Relaxed structures: P4/nmm ZrS(001) on Cmcm YBO3(100)

9 cells of ZrS(001) on 2 of YBO3(100), with [1-30] along [011]; the film is strained by +2.6% and −3.5% in the plane and +0.8% along its normal. The learned potential PET-MAD placed the film on the substrate, for up to three pairs of terminations. DFT then relaxed up to 6 Å on each side of the interface, with the rest of the substrate held and the rest of the film rigid, and the same atoms of each slab alone.

The interface (48 B, 144 O, 54 S, 48 Y and 54 Zr atoms), relaxed in r2SCAN+rVV10:
348
Lattice="6.5191 8.8158 0 -6.5191 8.8158 0 0 0 51.2" pbc="T T F"
O 2.041 3.487 6.56
O -2.038 5.329 6.557
O -2.039 7.894 6.557
O 4.48 7.894 6.557
O -4.478 9.738 6.558
O 2.041 9.738 6.558
O 2.041 12.303 6.56
O -2.038 14.145 6.557
Y -0.001 0.001 6.887
Y 0.003 4.41 6.887
Y 0 8.816 6.887
Y 0.003 13.226 6.887
B -1.791 6.612 7.121
B 4.728 6.612 7.121
B -4.728 11.02 7.123
B 1.791 11.02 7.123
O 0.221 2.204 7.299
O -0.218 6.612 7.298
O 0.221 11.02 7.299
O -0.218 15.428 7.298
Y -3.259 4.408 8.355
Y 3.26 4.408 8.355
Y -3.26 8.816 8.352
Y 3.259 8.816 8.352
O -2.459 6.611 8.499
O 4.06 6.611 8.499
O -4.058 11.019 8.501
O 2.461 11.019 8.501
B -0.531 2.205 8.595
O -1.216 3.486 8.592
O 1.222 5.336 8.593
B 0.532 6.613 8.596
O -5.302 7.893 8.594
O 1.217 7.893 8.594
O -1.221 9.743 8.591
O 5.298 9.743 8.591
B -0.531 11.021 8.595
O -1.216 12.302 8.592
O 1.222 14.152 8.593
B 0.532 15.428 8.596
O 0.357 2.203 9.771
O -0.357 6.61 9.771
O 0.357 11.019 9.771
O -0.357 15.426 9.771
B -1.883 6.611 9.897
B 4.636 6.611 9.897
B -4.636 11.019 9.897
B 1.883 11.019 9.897
Y 0 0 10.517
O 2.225 3.446 10.518
Y 0 4.408 10.517
O -2.225 5.369 10.52
O -2.224 7.854 10.519
O 4.295 7.854 10.519
Y 0 8.815 10.517
O -4.295 9.777 10.52
O 2.224 9.777 10.52
O 2.225 12.262 10.518
Y 0.001 13.223 10.517
O -2.225 14.184 10.52
O -1.032 3.455 12.218
O 1.032 5.361 12.218
O -5.487 7.862 12.218
O 1.032 7.862 12.218
O -1.032 9.769 12.218
O 5.487 9.769 12.218
O -1.032 12.27 12.218
O 1.032 14.177 12.218
Y -3.259 4.408 12.275
Y 3.26 4.408 12.275
Y -3.259 8.816 12.275
Y 3.259 8.816 12.275
B -1.392 2.204 12.836
B 1.392 6.612 12.836
B -1.392 11.02 12.836
B 1.392 15.428 12.836
O -3.627 6.612 12.972
O 2.892 6.612 12.972
O -2.892 11.02 12.972
O 3.627 11.02 12.972
Y 0 0 14.202
O -0.766 2.204 14.202
O 2.052 3.472 14.202
Y 0 4.408 14.202
O -2.052 5.343 14.202
B -2.76 6.612 14.202
O 0.766 6.612 14.202
B 3.759 6.612 14.202
O -2.052 7.88 14.202
O 4.467 7.88 14.202
Y 0 8.816 14.202
O -4.467 9.751 14.202
O 2.052 9.751 14.202
B -3.759 11.02 14.202
O -0.766 11.02 14.202
B 2.76 11.02 14.202
O 2.052 12.288 14.202
Y 0 13.224 14.202
O -2.052 14.159 14.202
O 0.766 15.428 14.202
O -3.627 6.612 15.432
O 2.892 6.612 15.432
O -2.892 11.02 15.432
O 3.627 11.02 15.432
B -1.392 2.204 15.568
B 1.392 6.612 15.568
B -1.392 11.02 15.568
B 1.392 15.428 15.568
Y -3.259 4.408 16.129
Y 3.26 4.408 16.129
Y -3.259 8.816 16.129
Y 3.259 8.816 16.129
O -1.032 3.455 16.186
O 1.032 5.361 16.186
O -5.487 7.862 16.186
O 1.032 7.862 16.186
O -1.032 9.769 16.186
O 5.487 9.769 16.186
O -1.032 12.27 16.186
O 1.032 14.177 16.186
Y 0 0 17.929
O 2.228 3.455 17.872
Y 0 4.408 17.929
O -2.228 5.361 17.872
O -2.228 7.862 17.872
O 4.291 7.862 17.872
Y 0 8.816 17.929
O -4.291 9.769 17.872
O 2.228 9.769 17.872
O 2.228 12.27 17.872
Y 0 13.224 17.929
O -2.228 14.177 17.872
B -1.868 6.612 18.491
B 4.651 6.612 18.491
B -4.651 11.02 18.491
B 1.868 11.02 18.491
O 0.368 2.204 18.626
O -0.368 6.612 18.626
O 0.368 11.02 18.626
O -0.368 15.428 18.626
B -0.499 2.204 19.856
O -1.207 3.472 19.856
Y -3.259 4.408 19.856
Y 3.26 4.408 19.856
O 1.207 5.343 19.856
O -2.494 6.612 19.856
B 0.499 6.612 19.856
O 4.026 6.612 19.856
O -5.312 7.88 19.856
O 1.207 7.88 19.856
Y -3.259 8.816 19.856
Y 3.259 8.816 19.856
O -1.207 9.751 19.856
O 5.312 9.751 19.856
O -4.026 11.02 19.856
B -0.499 11.02 19.856
O 2.493 11.02 19.856
O -1.207 12.288 19.856
O 1.207 14.159 19.856
B 0.499 15.428 19.856
O 0.368 2.204 21.087
O -0.368 6.612 21.087
O 0.368 11.02 21.087
O -0.368 15.428 21.087
B -1.868 6.612 21.222
B 4.651 6.612 21.222
B -4.651 11.02 21.222
B 1.868 11.02 21.222
Y 0 0 21.783
O 2.228 3.455 21.84
Y 0 4.408 21.783
O -2.228 5.361 21.84
O -2.228 7.862 21.84
O 4.291 7.862 21.84
Y 0 8.816 21.783
O -4.291 9.769 21.84
O 2.228 9.769 21.84
O 2.228 12.27 21.84
Y 0 13.224 21.783
O -2.228 14.177 21.84
O -1.047 3.463 23.509
O 1.047 5.353 23.509
O 1.058 7.845 23.486
Y 3.26 8.816 23.549
O 5.461 9.786 23.485
Y -3.241 4.407 23.557
Y 3.241 4.409 23.557
O -5.513 7.843 23.592
Y -3.259 8.816 23.578
O -1.006 9.79 23.591
O -1.003 12.274 23.553
O 1.003 14.174 23.553
B -1.383 2.21 24.123
B 1.383 6.605 24.123
B -1.377 11.037 24.191
B 1.378 15.41 24.191
O -3.638 6.598 24.289
O 2.907 6.592 24.266
O -2.881 11.034 24.289
O 3.612 11.04 24.264
O 4.486 7.852 25.447
O 2.034 9.78 25.446
O -0.771 2.198 25.483
O 2.048 3.473 25.488
O -2.047 5.343 25.488
B -2.748 6.615 25.484
O 0.773 6.617 25.484
B 3.78 6.588 25.464
O -2.067 7.885 25.469
O -4.45 9.747 25.471
B -3.769 11.017 25.485
B 2.74 11.043 25.463
O 2.048 12.33 25.496
Y 0 13.223 25.499
O -2.048 14.117 25.497
Y 0 4.408 25.635
Y -6.513 8.808 25.62
Y -0.005 8.822 25.619
O -0.809 11.123 25.601
O 0.811 15.324 25.602
O 2.975 6.601 26.714
O 3.544 11.03 26.714
O -3.533 6.611 26.757
O -2.984 11.023 26.758
B -1.423 2.182 26.858
B 1.422 6.634 26.86
B -1.456 10.97 26.966
B 1.458 15.477 26.967
Y 3.26 8.816 27.189
Y -3.197 4.402 27.279
Y 3.197 4.414 27.278
Y -3.259 8.816 27.306
O -1.124 3.452 27.446
O 1.123 5.362 27.447
O 1.162 7.927 27.399
O -5.382 7.967 27.387
O -1.137 9.665 27.386
O 5.359 9.706 27.399
O -1.218 12.161 27.779
O 1.224 14.287 27.781
S 1.346 11.664 29.651
S -1.323 14.796 29.652
S 2.588 3.88 29.928
S -2.566 4.951 29.923
S 3.271 8.823 29.923
S -0.276 1.953 29.955
S 0.305 6.876 29.96
S -4.586 7.864 30
S -1.906 9.78 30.003
Zr -1.194 12.239 30.042
Zr 1.214 14.22 30.045
Zr 0.011 4.415 30.499
Zr 5.88 8.321 30.456
Zr 0.663 9.325 30.461
Zr 2.71 6.373 30.568
Zr 3.838 11.272 30.563
Zr -2.078 7.332 30.667
Zr -4.413 10.313 30.667
Zr 1.1 11.747 32.315
Zr -1.075 14.715 32.316
Zr 3.272 8.822 32.544
Zr -0.336 1.953 32.619
Zr 2.551 3.932 32.561
Zr -2.524 4.897 32.558
Zr 0.363 6.877 32.623
Zr -4.684 7.849 32.593
Zr -1.81 9.796 32.595
S -1.41 12.277 32.975
S 1.436 14.184 32.97
S 2.939 6.374 33.145
S 5.803 8.285 33.12
S 0.742 9.361 33.122
S 3.606 11.272 33.141
S 0.013 4.414 33.204
S -2.171 7.344 33.228
S -4.323 10.301 33.228
S -0.349 1.966 35.42
S 2.548 3.925 35.42
S -2.522 4.905 35.42
S 0.375 6.864 35.42
S -4.695 7.843 35.42
S 3.273 8.823 35.42
S -1.798 9.802 35.42
S 1.099 11.761 35.42
S -1.073 14.7 35.42
Zr 0.013 4.416 36.064
Zr 2.911 6.375 36.064
Zr -2.16 7.354 36.064
Zr 5.808 8.334 36.064
Zr 0.738 9.313 36.064
Zr -4.333 10.293 36.064
Zr 3.635 11.272 36.064
Zr -1.435 12.252 36.064
Zr 1.462 14.211 36.064
Zr -0.349 1.967 38.12
Zr 2.549 3.926 38.12
Zr -2.522 4.905 38.12
Zr 0.376 6.864 38.12
Zr -4.695 7.844 38.12
Zr 3.273 8.823 38.12
Zr -1.797 9.803 38.12
Zr 1.1 11.762 38.12
Zr -1.073 14.701 38.12
S 0.013 4.415 38.763
S 2.91 6.374 38.763
S -2.16 7.353 38.763
S 5.808 8.333 38.763
S 0.737 9.312 38.763
S -4.333 10.292 38.763
S 3.634 11.271 38.763
S -1.436 12.251 38.763
S 1.461 14.21 38.763
S -0.346 1.955 41.095
S 2.551 3.914 41.095
S -2.519 4.893 41.095
S 0.378 6.852 41.095
S -4.692 7.832 41.095
S 3.275 8.811 41.095
S -1.795 9.791 41.095
S 1.102 11.75 41.095
S -1.071 14.689 41.095
Zr 0.016 4.404 41.823
Zr 2.913 6.363 41.823
Zr -2.157 7.343 41.823
Zr 5.81 8.322 41.823
Zr 0.74 9.302 41.823
Zr -4.33 10.281 41.823
Zr 3.638 11.261 41.823
Zr -1.433 12.24 41.823
Zr 1.465 14.199 41.823
Zr -0.349 1.958 43.757
Zr 2.549 3.917 43.757
Zr -2.522 4.897 43.757
Zr 0.376 6.856 43.757
Zr -4.695 7.835 43.757
Zr 3.273 8.815 43.757
Zr -1.797 9.794 43.757
Zr 1.1 11.754 43.757
Zr -1.073 14.692 43.757
S 0.012 4.406 44.497
S 2.909 6.365 44.497
S -2.161 7.344 44.497
S 5.806 8.324 44.497
S 0.736 9.303 44.497
S -4.334 10.283 44.497
S 3.633 11.262 44.497
S -1.437 12.242 44.497
S 1.46 14.201 44.497

The strained slab of P4/nmm ZrS(001) alone (54 S and 54 Zr atoms), relaxed in r2SCAN+rVV10:
108
Lattice="6.5191 8.8158 0 -6.5191 8.8158 0 0 0 28" pbc="T T F"
S -0.346 1.974 6.722
S 2.551 3.933 6.721
S -2.519 4.913 6.722
S 0.378 6.872 6.721
S -4.692 7.852 6.722
S 3.275 8.831 6.721
S -1.795 9.811 6.721
S 1.102 11.77 6.721
S -1.071 14.708 6.721
Zr 0.016 4.423 7.45
Zr 2.913 6.382 7.45
Zr -2.157 7.362 7.45
Zr 5.81 8.341 7.45
Zr 0.74 9.321 7.45
Zr -4.33 10.301 7.45
Zr 3.637 11.28 7.45
Zr -1.433 12.26 7.45
Zr 1.465 14.219 7.45
Zr -0.347 1.974 9.445
Zr 2.55 3.933 9.445
Zr -2.52 4.913 9.445
Zr 0.377 6.872 9.445
Zr -4.694 7.851 9.445
Zr 3.274 8.831 9.445
Zr -1.796 9.81 9.445
Zr 1.101 11.769 9.445
Zr -1.072 14.708 9.445
S 0.015 4.423 10.06
S 2.912 6.382 10.06
S -2.159 7.362 10.06
S 5.809 8.341 10.06
S 0.739 9.321 10.06
S -4.331 10.3 10.06
S 3.636 11.28 10.06
S -1.434 12.259 10.06
S 1.463 14.218 10.06
S -0.347 1.977 12.334
S 2.55 3.936 12.334
S -2.52 4.915 12.334
S 0.377 6.875 12.334
S -4.693 7.854 12.334
S 3.275 8.834 12.334
S -1.796 9.813 12.334
S 1.102 11.772 12.334
S -1.071 14.711 12.334
Zr 0.015 4.426 12.977
Zr 2.913 6.385 12.977
Zr -2.158 7.365 12.977
Zr 5.81 8.344 12.977
Zr 0.74 9.324 12.977
Zr -4.331 10.303 12.977
Zr 3.637 11.283 12.977
Zr -1.433 12.263 12.977
Zr 1.464 14.222 12.977
Zr -0.347 1.977 15.034
Zr 2.551 3.936 15.034
Zr -2.52 4.916 15.034
Zr 0.378 6.875 15.034
Zr -4.693 7.855 15.034
Zr 3.275 8.834 15.034
Zr -1.795 9.814 15.034
Zr 1.102 11.773 15.034
Zr -1.071 14.711 15.034
S 0.015 4.425 15.676
S 2.912 6.384 15.676
S -2.158 7.364 15.676
S 5.81 8.344 15.676
S 0.739 9.323 15.676
S -4.331 10.303 15.676
S 3.637 11.282 15.676
S -1.434 12.262 15.676
S 1.464 14.221 15.676
S -0.344 1.965 18.008
S 2.553 3.924 18.008
S -2.517 4.904 18.008
S 0.38 6.863 18.008
S -4.69 7.843 18.008
S 3.278 8.822 18.008
S -1.793 9.802 18.008
S 1.105 11.761 18.008
S -1.068 14.699 18.008
Zr 0.018 4.415 18.736
Zr 2.915 6.374 18.736
Zr -2.155 7.353 18.736
Zr 5.813 8.333 18.736
Zr 0.742 9.312 18.736
Zr -4.328 10.292 18.736
Zr 3.64 11.271 18.736
Zr -1.431 12.251 18.736
Zr 1.467 14.21 18.736
Zr -0.346 1.969 20.67
Zr 2.551 3.928 20.67
Zr -2.519 4.908 20.67
Zr 0.378 6.867 20.67
Zr -4.692 7.846 20.67
Zr 3.275 8.826 20.67
Zr -1.795 9.805 20.67
Zr 1.102 11.764 20.67
Zr -1.071 14.703 20.67
S 0.014 4.416 21.41
S 2.911 6.375 21.41
S -2.159 7.355 21.41
S 5.809 8.335 21.41
S 0.738 9.314 21.41
S -4.332 10.294 21.41
S 3.635 11.273 21.41
S -1.435 12.253 21.41
S 1.462 14.212 21.41
